Relaxed surfaces of Rb12SiTe3F10 (Im-3m)

Miller indices refer to the conventional cell with roughly a = 11.2 Å. A slab's termination, or an adsorbate's site, needn't be the most stable one. Unless it was free, the lattice is the bulk crystal's, which may come from another functional.

A (110) slab (20 F, 24 Rb, 2 Si and 6 Te atoms), relaxed in r2SCAN with the first 22 atoms held:
52
Lattice="9.6953 0 0 -3.2318 9.1408 0 0 0 31.7323" pbc="T T F"
Rb 0 0 13.871
F 1.616 2.285 13.903
Te 6.464 2.285 13.903
Rb 3.232 4.57 13.936
Te 0 6.856 13.903
F 4.848 6.856 13.903
Rb 3.258 1.152 15.866
Rb 0 3.456 15.866
Rb 6.464 5.685 15.866
Rb 3.205 7.989 15.866
F 8.717 0.692 16.663
F -2.254 8.449 16.663
Si 0 0 17.861
F 4.848 0 17.861
F 0.978 1.383 17.861
Rb 6.437 2.304 17.861
F -1.616 4.57 17.861
Te 3.232 4.57 17.861
Rb 0.026 6.837 17.861
F 5.485 7.757 17.861
F 8.717 0.692 19.059
F -2.254 8.449 19.059
Rb 0.241 3.138 8.309
Rb 3.585 7.868 8.309
F 2.178 5.315 8.836
F 4.152 3.92 8.868
F -1.432 4.461 9.936
F 1.78 9.004 9.936
Si 3.181 4.606 10.044
Te 9.561 0.095 10.075
F 2.194 3.232 10.086
F 4.148 5.995 10.086
Rb -0.111 6.934 10.088
Rb 6.338 2.374 10.155
F 2.185 5.31 11.232
F 4.151 3.92 11.269
Rb 3.167 1.145 11.793
Rb 6.44 5.773 11.793
Rb -0.061 3.478 12.085
Rb 3.164 8.039 12.085
Rb 3.207 1.201 19.686
Rb 6.4 5.717 19.686
Rb -0.033 3.444 19.992
Rb 3.206 8.024 19.992
Rb 9.577 0.083 21.748
Te 6.355 2.362 21.654
Rb 3.128 4.644 21.696
Te 0.005 6.852 21.681
F 1.807 2.107 21.822
F 5.08 6.735 21.822
Rb 3.694 0.791 23.325
Rb 6.949 5.394 23.325

A (211) slab (30 F, 36 Rb, 3 Si and 9 Te atoms), relaxed in r2SCAN:
78
Lattice="9.6953 0 0 0 15.8323 0 0 0 29.6485" pbc="T T F"
Rb 9.315 15.274 7.977
F 4.489 3.991 8.319
Te 0.523 11.992 8.38
F 5.505 0.039 8.961
Rb 3.448 6.189 9.074
Rb 3.416 1.934 9.302
Rb 3.177 9.883 9.395
Rb 3.315 13.874 9.453
F 7.625 1.069 9.565
F 7.32 14.512 9.768
Rb 6.967 11.604 9.886
F 1.524 0.058 10.13
Rb 6.354 4.125 10.138
Si 6.493 0.049 10.329
F 1.736 7.854 10.421
Te 6.32 7.928 10.474
F 5.675 1.416 10.925
F 5.374 14.886 11.134
Rb 0.025 9.81 11.326
Rb 9.631 6.117 11.425
Rb 0.06 13.821 11.541
Rb 9.678 1.859 11.608
F 7.466 0.043 11.726
F 8.1 3.982 12.44
Te 3.114 3.907 12.521
F 8.096 11.829 12.47
Rb 3.246 7.895 12.643
Te 3.26 11.931 12.63
Rb 3.148 0.02 12.684
F 8.693 7.917 13.457
Rb 6.405 9.938 13.63
Rb 6.424 13.787 13.611
Rb 6.43 2.041 13.658
Rb 6.436 5.928 13.656
F 0.967 6.716 14.118
F 0.969 9.119 14.116
Te 0 0.027 14.824
F 4.848 0.042 14.824
Rb 0 4.002 14.824
Si 0 7.925 14.824
F 4.848 7.879 14.824
Rb 0 11.823 14.824
F 8.729 6.716 15.53
F 8.726 9.119 15.533
Rb 3.265 2.041 15.99
Rb 3.259 5.928 15.992
Rb 3.29 9.938 16.019
Rb 3.271 13.787 16.037
F 1.002 7.917 16.191
Rb 6.548 0.02 16.965
Rb 6.449 7.895 17.006
Te 6.435 11.931 17.019
Te 6.581 3.907 17.128
F 1.596 3.982 17.208
F 1.6 11.829 17.178
F 2.229 0.043 17.923
Rb 0.017 1.859 18.04
Rb 9.636 13.821 18.107
Rb 0.064 6.117 18.224
Rb 9.67 9.81 18.323
F 4.321 14.886 18.514
F 4.02 1.416 18.723
Te 3.375 7.928 19.175
F 7.96 7.854 19.228
Si 3.202 0.049 19.319
F 8.171 0.058 19.519
Rb 3.341 4.125 19.51
Rb 2.728 11.604 19.763
F 2.375 14.512 19.88
F 2.07 1.069 20.083
Rb 6.381 13.874 20.195
Rb 6.279 1.934 20.346
Rb 6.518 9.883 20.254
Rb 6.247 6.189 20.574
F 4.19 0.039 20.688
F 5.206 3.991 21.33
Te 9.173 11.992 21.269
Rb 0.38 15.274 21.672

A (310) slab (30 F, 36 Rb, 3 Si and 9 Te atoms), relaxed in r2SCAN with the first 34 atoms held:
78
Lattice="11.1952 0 0 -5.5976 17.7011 0 0 0 26.5351" pbc="T T F"
F 5.598 3.004 11.328
Rb 0 0.029 11.476
F 2.799 0 11.49
F 8.396 0 11.49
Te 0 8.851 11.49
Te 5.598 8.851 11.49
Rb 0 17.672 11.505
F 5.598 14.697 11.653
Rb 2.776 2.648 12.397
Rb 8.419 2.648 12.397
Rb -2.776 11.484 12.368
Rb 2.776 11.484 12.368
F 5.598 12.553 12.725
Rb 0 5.296 13.231
F 2.799 5.31 13.26
Rb 5.598 5.325 13.289
F 8.396 5.31 13.26
F -3.903 14.161 13.26
Te 0 14.161 13.26
F 3.903 14.161 13.26
Si 5.598 14.161 13.26
F 5.598 15.768 13.796
Rb 2.822 7.973 14.124
Rb 8.374 7.973 14.124
Rb -2.776 16.838 14.153
Rb 2.776 16.838 14.153
F 5.598 13.625 14.868
Te 0 1.77 15.03
Te 5.598 1.77 15.03
F -2.799 10.621 15.03
Rb 0 10.65 15.016
F 2.799 10.621 15.03
Rb 5.598 10.592 15.045
F 0 7.616 15.193
F 5.598 4.182 8.182
Te 0 15.919 8.39
Rb 3.062 1.16 8.645
Rb 8.133 1.16 8.645
F 5.598 1.991 9.187
Rb -2.787 9.554 9.273
Rb 2.787 9.554 9.273
Rb 0 12.568 9.53
Si 5.598 3.609 9.727
F 3.892 3.566 9.778
F 7.303 3.566 9.778
F -2.871 12.189 9.781
F 2.871 12.189 9.781
Rb 5.598 12.317 9.923
Te 0 3.279 9.999
F 5.598 5.178 10.374
Rb 2.689 5.872 10.494
Rb 8.506 5.872 10.494
Rb -2.588 15.008 10.676
Rb 2.588 15.008 10.676
Rb 2.744 4.647 16
Rb 8.451 4.647 16
Rb -2.987 13.246 15.987
Rb 2.987 13.246 15.987
F 0 5.579 16.404
Te 5.598 7.05 16.475
Rb 0 15.996 16.498
F -2.759 15.966 16.707
F 2.759 15.966 16.707
F -1.694 7.241 16.812
F 1.694 7.241 16.812
Si 0 7.243 16.856
Rb 5.598 15.638 17.018
F 0 8.904 17.242
Rb 2.749 1.028 17.309
Rb 8.446 1.028 17.309
Rb 3.23 9.337 17.928
Rb 7.965 9.337 17.928
Te 5.598 12.16 18.287
F 2.784 3.396 18.415
F 8.411 3.396 18.415
Rb 5.598 4.013 18.428
F 0 6.807 18.469
Rb 0 3.991 18.657

A (110) slab (20 F, 24 Rb, 2 Si and 6 Te atoms), relaxed in r2SCAN with the first 18 atoms held:
52
Lattice="9.6953 0 0 -3.2318 9.1408 0 0 0 31.7969" pbc="T T F"
F 8.717 0.692 13.138
F -2.254 8.449 13.138
Rb 3.258 1.152 13.936
Rb 0 3.456 13.936
Rb 6.464 5.685 13.936
Rb 3.205 7.989 13.936
Rb 0 0 15.931
F 1.616 2.285 15.898
Te 6.464 2.285 15.898
Rb 3.232 4.57 15.866
Te 0 6.856 15.898
F 4.848 6.856 15.898
Rb 3.232 1.115 17.861
Rb -0.026 3.418 17.861
Rb 6.49 5.722 17.861
Rb 3.232 8.026 17.861
F 4.21 3.879 18.658
F 2.254 5.262 18.658
Rb 7.057 7.34 6.334
F 5.271 6.92 8.017
Te 0.084 6.706 8.342
Rb 3.328 7.412 9.686
Rb 3.185 0.83 9.963
Rb 6.581 5.872 10.008
Rb 0.364 3.592 10.081
F 8.722 0.778 10.752
F -2.245 8.49 10.751
Si -0.005 0.026 11.926
F -1.541 4.481 11.923
F 5.472 7.786 11.911
F 1.64 9.134 11.905
F 0.999 1.408 11.97
Rb 6.498 2.233 12.14
Te 3.373 4.431 12.062
Rb 0.045 6.841 12.063
Rb 6.509 2.27 19.734
Rb 0.034 6.803 19.657
Te -3.091 9.001 19.735
F 4.23 5.978 19.827
F 2.24 3.216 19.886
F -1.591 4.563 19.892
Si 3.227 4.597 19.871
F 1.691 9.052 19.873
F 4.218 3.92 21.046
F 2.259 5.349 21.045
Rb 3.596 8.163 21.716
Rb 3.349 1.302 21.789
Rb 6.417 5.401 21.834
Rb 0.096 2.841 22.111
Te 6.547 2.135 23.455
F 2.04 2.35 23.78
Rb 3.825 2.769 25.463

A (411) slab (40 F, 48 Rb, 4 Si and 12 Te atoms), relaxed in r2SCAN with the first 39 atoms held:
104
Lattice="15.8323 0 0 -7.9162 16.7927 0 0 0 26.4549" pbc="T T F"
Rb 0 0.03 11.275
Te 3.958 0 11.265
Te 11.874 0 11.265
F 0 8.396 11.265
F 7.916 8.396 11.265
Rb 0 16.762 11.254
F 7.916 12.496 11.543
Rb 5.921 10.239 11.94
Rb 9.911 10.239 11.94
Rb -1.995 10.255 11.897
Rb 1.995 10.255 11.897
F 6.718 2.602 12.185
F 9.114 2.602 12.185
Te 0 3.732 12.584
Rb 3.926 3.732 12.584
Si 7.916 3.732 12.584
Rb 11.907 3.732 12.584
F -3.958 12.128 12.584
F 3.958 12.128 12.584
F 6.718 4.861 12.983
F 9.114 4.861 12.983
Rb -1.995 14.017 13.227
Rb 1.995 14.017 13.227
Rb -5.921 14.002 13.27
Rb 5.921 14.002 13.27
F 0 11.76 13.625
Rb 0 7.433 13.893
Te 3.958 7.463 13.903
Rb 7.916 7.494 13.914
Te 11.874 7.463 13.903
F 0 15.86 13.903
F 7.916 15.86 13.903
F 7.916 3.167 14.181
Rb 1.995 0.925 14.536
Rb 13.837 0.925 14.536
Rb 5.921 0.91 14.579
Rb 9.911 0.91 14.579
F -1.198 10.066 14.823
F 1.198 10.066 14.823
Rb -6.394 15.898 8.203
F 7.969 13.653 8.364
Rb -1.874 15.728 8.355
Rb 2.118 15.745 8.374
Rb 7.944 9.637 8.556
Rb 0.011 9.769 8.566
F 7.967 0.834 8.65
F 0.203 1.183 8.782
Te -3.915 9.263 8.937
F -0.005 5.095 8.96
Te 3.916 9.277 8.963
Rb 14.097 3.016 9.319
Rb 1.814 3.205 9.373
Rb 5.91 2.7 9.521
Rb 9.986 2.686 9.528
F 6.745 11.94 9.546
F 9.143 11.949 9.584
Rb -4 12.712 9.911
Rb 4.118 12.803 9.858
Si 7.928 13.08 9.946
Te 0.041 13.265 9.899
F 4.12 4.544 10.038
F 11.803 4.508 10.03
Rb -1.896 6.5 10.341
Rb 1.892 6.559 10.362
F -6.685 14.208 10.383
F 6.743 14.204 10.365
Rb 5.714 6.678 10.726
Rb 10.155 6.658 10.731
F 7.918 4.283 10.951
Si -0.01 11.215 15.237
Rb 3.827 11.267 15.181
F 11.877 2.832 15.332
F 3.974 2.86 15.255
Te 7.715 11.2 15.367
F -1.201 12.342 15.615
F 1.193 12.338 15.611
Rb -1.939 4.692 15.674
Rb 1.963 4.668 15.676
Rb -3.956 11.53 15.716
Rb 6.086 4.513 15.914
Rb 9.77 4.58 15.909
Te -4.054 15.134 16.175
F 0.001 2.551 16.329
Te 4.145 14.998 16.305
F 7.892 6.556 16.424
F 0.063 6.533 16.465
Rb 8.12 14.736 16.555
Rb -0.069 14.861 16.692
F 0.001 10.609 16.82
Rb 5.931 8.42 16.86
Rb 9.778 8.597 16.925
Rb -1.919 8.501 17.014
Rb 1.936 8.581 17.055
Te 7.929 1.802 17.62
F -3.973 9.776 17.72
F 4.051 10.06 17.697
F 1.705 2.16 17.829
Si 0.032 2.09 17.907
F 14.19 2.09 17.875
Rb 11.466 1.245 18.037
Rb 4.404 1.176 18.147
F 0.071 0.505 18.179
Rb 5.302 12.28 18.271
F 0.026 3.169 19.09

A (110) slab (30 F, 36 Rb, 3 Si and 9 Te atoms), relaxed in r2SCAN with the first 32 atoms held:
78
Lattice="9.6953 0 0 -3.2318 9.1408 0 0 0 39.6485" pbc="T T F"
Rb 3.258 1.152 15.866
Rb 0 3.456 15.866
Rb 6.464 5.685 15.866
Rb 3.205 7.989 15.866
F 8.717 0.692 16.663
F -2.254 8.449 16.663
Si 0 0 17.861
F 4.848 0 17.861
F 0.978 1.383 17.861
Rb 6.437 2.304 17.861
F -1.616 4.57 17.861
Te 3.232 4.57 17.861
Rb 0.026 6.837 17.861
F 5.485 7.757 17.861
F 8.717 0.692 19.059
F -2.254 8.449 19.059
Rb 3.258 1.152 19.857
Rb 0 3.456 19.857
Rb 6.464 5.685 19.857
Rb 3.205 7.989 19.857
F 1.616 2.285 21.819
Te 6.464 2.285 21.819
Rb 3.232 4.57 21.787
Te 0 6.856 21.819
F 4.848 6.856 21.819
Rb 0 0 21.852
Rb 3.232 1.115 23.782
Rb -0.026 3.418 23.782
Rb 6.49 5.722 23.782
Rb 3.232 8.026 23.782
F 4.21 3.879 24.579
F 2.254 5.262 24.579
Rb 0.238 3.138 8.343
Rb 3.584 7.87 8.343
F 4.14 3.928 8.911
F 2.167 5.323 8.888
F -1.432 4.46 9.976
F 1.781 9.004 9.976
Te 9.549 0.104 10.12
F 2.184 3.238 10.131
Si 3.173 4.612 10.091
F 4.138 6.002 10.131
Rb -0.107 6.931 10.125
Rb 6.333 2.378 10.204
F 4.148 3.922 11.31
F 2.182 5.312 11.286
Rb 3.153 1.139 11.811
Rb 6.441 5.788 11.811
Rb -0.06 3.48 12.12
Rb 3.163 8.037 12.12
F 1.636 2.274 13.927
F 4.865 6.84 13.927
Te -0.047 6.889 13.93
Rb -3.227 9.138 13.939
Te 6.439 2.303 13.962
Rb 3.263 4.549 13.986
Te 9.679 0.012 25.733
Rb 0.016 6.844 25.723
Rb 6.512 2.251 25.756
F 2.241 3.191 25.774
F -1.574 4.547 25.754
Si 3.227 4.574 25.775
F 4.202 5.965 25.774
F 1.652 9.109 25.754
F 4.2 3.886 26.978
F 2.243 5.27 26.98
Rb 3.179 1.129 27.573
Rb 6.459 5.767 27.573
Rb -0.014 3.453 27.898
Rb 3.204 8.003 27.898
Te -0.111 6.934 29.543
Rb 9.598 0.069 29.58
Te 6.473 2.278 29.576
F 1.859 2.153 29.709
Rb 3.133 4.64 29.651
F 5.053 6.671 29.709
Rb 3.722 0.818 31.219
Rb 6.933 5.359 31.219
